Relaxed structures from a DFT study of the aqueous equilibrium [MoO2(C6H4O2)(OH)(H2O)]⁻ ⇌ [MoO3(C6H4O2)]²⁻ + H2O + H⁺; ligand, in any protonation state: catecholate

They can include metastable forms and fragments. Learned potentials proposed many of the starting structures.

A dissolved species (6 C, 4 H, 1 Mo and 5 O atoms, charge -2, singlet), relaxed in B3LYP-D4 in a continuum of water:
16
pbc="F F F"
Mo 0.182 2.904 0.26
O -1.183 1.299 0.194
C -0.707 0.056 0.053
C -1.471 -1.114 0.094
C -0.836 -2.356 -0.081
C 0.544 -2.422 -0.303
C 1.315 -1.248 -0.355
C 0.69 -0.011 -0.171
O 1.301 1.18 -0.203
H -2.549 -1.051 0.266
H -1.428 -3.274 -0.043
H 1.03 -3.392 -0.439
H 2.394 -1.289 -0.532
O -1.219 3.881 -0.152
O 1.482 3.752 -0.563
O 0.455 3.085 1.976

A dissolved species (6 C, 4 H, 1 Mo and 5 O atoms, charge -2, singlet), relaxed in B3LYP-D4 in a continuum of water:
16
pbc="F F F"
Mo -0.927 2.574 1.036
O 0.202 0.815 1.56
C 0.327 -0.137 0.638
C 1.015 -1.346 0.792
C 1.062 -2.255 -0.279
C 0.428 -1.962 -1.491
C -0.265 -0.749 -1.654
C -0.314 0.155 -0.592
O -0.943 1.345 -0.625
H 1.509 -1.57 1.742
H 1.599 -3.2 -0.159
H 0.469 -2.675 -2.319
H -0.765 -0.506 -2.596
O -1.865 3.652 0.013
O -1.972 2.303 2.415
O 0.439 3.556 1.52

A dissolved species (6 C, 6 H, 1 Mo and 6 O atoms, charge -2, singlet), relaxed in B3LYP-D4 in a continuum of water:
19
pbc="F F F"
Mo 2.338 0.784 -1.077
O 1.371 -0.88 -0.185
C 0.223 -0.671 0.467
C -0.524 -1.658 1.118
C -1.725 -1.309 1.76
C -2.178 0.014 1.742
C -1.437 1.011 1.083
C -0.236 0.673 0.45
O 0.549 1.527 -0.214
H -0.163 -2.69 1.123
H -2.306 -2.08 2.272
H -3.114 0.28 2.241
H -1.784 2.048 1.061
O 3.187 -0.405 -2.058
O 3.441 1.179 0.22
O 2.287 2.219 -2.094
O 0.364 0.088 -2.814
H -0.377 0.664 -2.57
H 0.084 -0.794 -2.525

A dissolved species (6 C, 4 H, 1 Mo and 5 O atoms, charge -2, singlet), relaxed in B3LYP-D4 in a continuum of water:
16
pbc="F F F"
Mo -0.996 2.66 -0.698
O 0.389 1.626 0.589
C 0.448 0.3 0.493
C 1.268 -0.545 1.252
C 1.221 -1.932 1.032
C 0.366 -2.473 0.067
C -0.461 -1.632 -0.7
C -0.416 -0.254 -0.484
O -1.154 0.652 -1.154
H 1.935 -0.116 2.005
H 1.861 -2.591 1.625
H 0.335 -3.554 -0.096
H -1.135 -2.04 -1.458
O 0.316 3.724 -1.161
O -1.824 3.318 0.696
O -2.152 2.857 -2.008

A dissolved species (6 C, 6 H, 1 Mo and 6 O atoms, charge -2, singlet), relaxed in B3LYP-D4 in a continuum of water:
19
pbc="F F F"
Mo -2.13 1.45 0.212
O -0.793 0.629 -1.211
C 0.394 0.188 -0.783
C 1.401 -0.334 -1.601
C 2.605 -0.773 -1.023
C 2.795 -0.697 0.36
C 1.785 -0.18 1.19
C 0.587 0.267 0.622
O -0.446 0.773 1.302
H 1.241 -0.391 -2.682
H 3.395 -1.176 -1.664
H 3.733 -1.041 0.804
H 1.923 -0.118 2.273
O -3.377 1.17 -0.997
O -1.694 3.134 0.048
O -2.434 -1.293 0.414
O -2.995 1.342 1.741
H -3.096 -1.513 -0.26
H -2.894 -1.435 1.255

A dissolved species with 12 outer waters (6 C, 28 H, 1 Mo and 17 O atoms, charge -2, singlet), relaxed in B3LYP-D4 in a continuum of water:
52
pbc="F F F"
Mo -0.545 0.084 1.622
O 1.254 -1.007 1.594
C 1.458 -1.887 0.59
C 2.501 -2.811 0.534
C 2.602 -3.652 -0.586
C 1.679 -3.557 -1.633
C 0.634 -2.619 -1.582
C 0.528 -1.79 -0.464
O -0.407 -0.835 -0.29
H 3.219 -2.873 1.356
H 3.411 -4.385 -0.637
H 1.766 -4.216 -2.5
H -0.089 -2.532 -2.395
O -1.445 1.324 0.776
O -1.696 -0.989 2.368
O 0.231 0.997 2.903
O 0.252 1.045 -2.207
H -0.09 0.576 -3.001
H -0.02 0.457 -1.464
O 3.655 2.802 2.914
H 3.553 2.522 3.836
H 2.758 3.13 2.647
O -3.824 -1.728 0.688
H -3.074 -1.501 1.282
H -3.487 -1.529 -0.213
O -1.163 -0.44 -4.109
H -1.791 -0.65 -3.376
H -1.668 0.115 -4.721
O -2.664 -0.907 -1.802
H -2.99 0.016 -1.666
H -1.823 -0.924 -1.279
O -5.687 0.258 1.143
H -5.03 -0.467 0.997
H -6.276 -0.081 1.832
O 1.156 3.438 1.958
H 0.761 2.616 2.33
H 1.348 3.2 1.022
O -1.438 3.199 -2.52
H -0.791 2.461 -2.387
H -1.501 3.301 -3.482
O -3.345 1.686 -1.137
H -2.822 2.269 -1.73
H -2.737 1.567 -0.367
O 2.54 -1.395 3.981
H 3.38 -1.814 3.746
H 2.083 -1.262 3.116
O 3.399 0.736 1.04
H 3.541 1.382 1.769
H 2.655 0.172 1.339
O 2.033 2.559 -0.555
H 2.542 1.852 -0.09
H 1.461 2.088 -1.191

A dissolved species with 12 outer waters (6 C, 28 H, 1 Mo and 17 O atoms, charge -2, singlet), relaxed in B3LYP-D4 in a continuum of water:
52
pbc="F F F"
Mo 0.287 0.764 -0.284
O 0.705 -1.209 0.288
C 0.93 -2.122 -0.671
C 1.261 -3.461 -0.46
C 1.453 -4.294 -1.575
C 1.307 -3.793 -2.874
C 0.966 -2.446 -3.088
C 0.784 -1.614 -1.981
O 0.45 -0.318 -2.028
H 1.367 -3.843 0.558
H 1.718 -5.344 -1.423
H 1.457 -4.451 -3.733
H 0.846 -2.043 -4.096
O -0.797 1.817 -1.194
O -0.415 0.856 1.331
O 1.839 1.561 -0.182
O 1.794 -1.446 2.768
H 1.257 -0.837 3.313
H 1.345 -1.439 1.886
O -2.736 -1.321 -1.14
H -3.429 -1.93 -0.846
H -3.054 -0.421 -0.878
O -3.439 1.269 -0.491
H -3.421 1.219 0.489
H -2.539 1.584 -0.737
O 0.264 0.738 3.93
H 0.022 0.799 2.97
H 1.023 1.356 4.021
O 1.777 3.909 1.452
H 2.023 3.512 2.313
H 1.791 3.146 0.837
O -1.51 1.544 -3.829
H -1.852 0.62 -3.865
H -1.259 1.673 -2.884
O 3.481 0.62 1.925
H 2.968 0.942 1.152
H 2.978 -0.174 2.227
O -2.976 0.659 2.213
H -2.898 1.06 3.105
H -2.042 0.647 1.893
O -2.404 -1.094 -3.842
H -3.275 -1.185 -4.255
H -2.564 -1.234 -2.874
O 2.507 2.388 3.738
H 3.144 2.636 4.425
H 2.98 1.749 3.14
O -2.198 1.677 4.754
H -2.505 1.142 5.501
H -1.282 1.351 4.566
O 0.933 1.366 -5.081
H 0.888 1.968 -5.838
H 0.047 1.446 -4.645

A dissolved species with 12 outer waters (6 C, 30 H, 1 Mo and 18 O atoms, charge -2, singlet), relaxed in B3LYP-D4 in a continuum of water:
55
pbc="F F F"
Mo 1.179 -0.107 0.033
O 0.636 -1.826 1.178
C -0.384 -1.706 2.051
C -0.831 -2.73 2.889
C -1.914 -2.491 3.749
C -2.546 -1.243 3.762
C -2.106 -0.214 2.914
C -1.023 -0.446 2.062
O -0.524 0.46 1.199
H -0.332 -3.702 2.866
H -2.264 -3.288 4.41
H -3.39 -1.063 4.433
H -2.595 0.763 2.909
O 2.094 -1.206 -0.997
O 2.352 0.515 1.138
O 0.798 1.269 -1.012
O -0.768 -1.093 -1.283
H -1.578 -0.569 -1.065
H -0.917 -2.016 -0.992
O 0.098 1.479 -3.614
H -0.051 0.552 -3.897
H 0.41 1.391 -2.678
O 2.721 -3.216 2.226
H 2.44 -4.142 2.269
H 1.944 -2.735 1.842
O -0.29 2.908 2.314
H -0.413 2.004 1.923
H -1.186 3.217 2.513
O -0.254 -3.794 -0.545
H 0.188 -3.214 0.117
H 0.331 -3.741 -1.333
O 0.723 3.781 -0.084
H 0.765 2.87 -0.48
H 0.363 3.607 0.82
O -0.336 -1.312 -3.95
H -1.145 -1.578 -4.411
H -0.589 -1.243 -2.993
O 3.395 4.397 0.215
H 2.43 4.213 0.109
H 3.477 5.354 0.096
O 4.29 -2.567 -0.013
H 3.861 -2.881 0.813
H 3.567 -2.055 -0.44
O -2.646 0.746 -0.549
H -2.509 1.422 -1.259
H -1.931 0.895 0.108
O -1.34 4.891 -1.487
H -1.964 5.251 -0.84
H -0.588 4.533 -0.946
O -2.284 2.528 -2.618
H -1.987 3.387 -2.233
H -1.479 2.164 -3.056
O 1.467 -3.204 -2.728
H 0.864 -2.73 -3.335
H 1.773 -2.485 -2.122

A dissolved species with 12 outer waters (6 C, 30 H, 1 Mo and 18 O atoms, charge -2, singlet), relaxed in B3LYP-D4 in a continuum of water:
55
pbc="F F F"
Mo 0.442 1.228 -0.206
O -0.57 -0.162 1.016
C -1.388 0.307 1.969
C -2.102 -0.486 2.871
C -2.926 0.131 3.827
C -3.036 1.524 3.875
C -2.325 2.326 2.965
C -1.5 1.719 2.014
O -0.786 2.377 1.087
H -2.01 -1.574 2.823
H -3.482 -0.487 4.537
H -3.678 1.998 4.621
H -2.405 3.415 2.992
O 0.824 -0.122 -1.301
O 1.871 1.316 0.814
O 0.557 2.65 -1.214
O -1.789 1.042 -1.178
H -1.93 1.712 -1.877
H -2.038 0.157 -1.549
O 3.206 0.174 -2.737
H 3.392 -0.739 -3.001
H 2.366 0.108 -2.231
O 2.592 -0.976 2.17
H 1.837 -1.581 2.051
H 2.314 -0.144 1.717
O -2.42 -1.425 -2.154
H -1.64 -1.479 -2.756
H -2.265 -2.106 -1.458
O 2.727 3.743 1.752
H 3.408 3.547 2.413
H 2.434 2.858 1.429
O -0.128 -1.142 -3.659
H 0.443 -1.936 -3.762
H 0.231 -0.699 -2.853
O 4.263 -2.036 0.269
H 4.718 -2.807 0.639
H 3.743 -1.657 1.023
O -1.656 3.502 -2.616
H -2.043 3.894 -1.8
H -0.75 3.274 -2.306
O 0.244 -2.682 1.211
H -0.069 -1.739 1.145
H 0.85 -2.785 0.443
O 1.887 -2.594 -1.041
H 1.514 -1.681 -1.134
H 2.786 -2.459 -0.658
O -2.379 4.273 -0.033
H -2.06 5.143 0.247
H -1.756 3.624 0.387
O -2.077 -3.346 -0.162
H -1.244 -3.2 0.35
H -1.984 -4.23 -0.546
O 1.582 -3.38 -3.625
H 2.404 -3.233 -4.117
H 1.802 -3.158 -2.683
